Relaxed structures from a DFT study of a free-standing 0.18 nm thick (010) film of TiSi (Pnma); 1 atomic layer

They can include metastable forms, forms that only their symmetry keeps from distorting, and reference structures, such as a clean host or a free molecule. Many lattices were held, and may come from another functional.

A film (2 Si and 2 Ti atoms), relaxed in PBEsol:
4
Lattice="4.9922 0 0 0 6.5106 0 0 0 15" pbc="T T F"
Ti 0.868 1.541 7.443
Si 3.771 3.169 7.443
Ti 1.679 4.798 7.443
Si 3.769 6.424 7.443

A film (2 Si and 2 Ti atoms), relaxed in PBEsol:
4
Lattice="4.9922 0 0 0 6.5106 0 0 0 15" pbc="T T F"
Si 2.497 0.365 7.5
Ti 0.004 1.066 7.5
Si 4.991 3.621 7.5
Ti 2.492 4.321 7.5

A film (2 Si and 2 Ti atoms), relaxed in r2SCAN:
4
Lattice="4.9922 0 0 0 6.5106 0 0 0 15" pbc="T T F"
Si 2.498 0.353 7.5
Ti 0.002 1.079 7.5
Si 4.991 3.608 7.5
Ti 2.494 4.334 7.5
